Relaxed structures: Fm-3m TiN(100) on I41md NbP(001)

5 cells of TiN(100) on 4 of NbP(001), with [031] along [010]; the film is strained by −0.4% and −0.4% in the plane and +0.3% along its normal. The learned potential PET-MAD placed the film on the substrate, for up to three pairs of terminations. DFT then relaxed up to 6 Å on each side of the interface, with the rest of the substrate held and the rest of the film rigid, and the same atoms of each slab alone.

The strained slab of Fm-3m TiN(100) alone (30 N and 30 Ti atoms), relaxed in r2SCAN+rVV10:
60
Lattice="6.6686 0 0 0 6.6686 0 0 0 24" pbc="T T F"
N 2.32 0.329 6.665
N 4.987 1.663 6.665
N 0.986 2.996 6.665
N 3.653 4.33 6.665
N 6.321 5.664 6.665
Ti 0.319 0.996 6.843
Ti 2.986 2.33 6.843
Ti 5.654 3.663 6.843
Ti 1.653 4.997 6.843
Ti 4.32 6.331 6.843
N 0.319 0.996 8.817
N 2.987 2.33 8.817
N 5.654 3.663 8.817
N 1.653 4.997 8.817
N 4.32 6.331 8.817
Ti 2.32 0.329 8.854
Ti 4.987 1.663 8.854
Ti 0.986 2.997 8.854
Ti 3.654 4.331 8.854
Ti 6.321 5.664 8.854
Ti 0.32 0.996 10.908
Ti 2.987 2.33 10.908
Ti 5.654 3.664 10.908
Ti 1.653 4.997 10.908
Ti 4.321 6.331 10.908
N 2.32 0.329 10.97
N 4.987 1.663 10.97
N 0.986 2.997 10.97
N 3.654 4.33 10.97
N 6.321 5.664 10.97
N 0.321 0.996 13.045
N 2.988 2.33 13.045
N 5.656 3.664 13.045
N 1.654 4.998 13.045
N 4.322 6.331 13.045
Ti 2.319 0.33 13.076
Ti 4.987 1.664 13.076
Ti 0.985 2.997 13.076
Ti 3.653 4.331 13.076
Ti 6.32 5.665 13.076
N 2.321 0.328 15.178
Ti 0.318 0.995 15.158
N 4.988 1.662 15.178
Ti 2.986 2.329 15.158
N 0.987 2.996 15.178
Ti 5.653 3.662 15.158
N 3.654 4.33 15.178
Ti 1.652 4.996 15.158
N 6.322 5.663 15.178
Ti 4.319 6.33 15.158
Ti 2.321 0.328 17.163
Ti 4.989 1.661 17.163
Ti 0.987 2.995 17.163
Ti 3.655 4.329 17.163
Ti 6.322 5.662 17.163
N 0.322 0.997 17.349
N 2.989 2.33 17.349
N 5.657 3.664 17.349
N 1.656 4.998 17.349
N 4.323 6.332 17.349
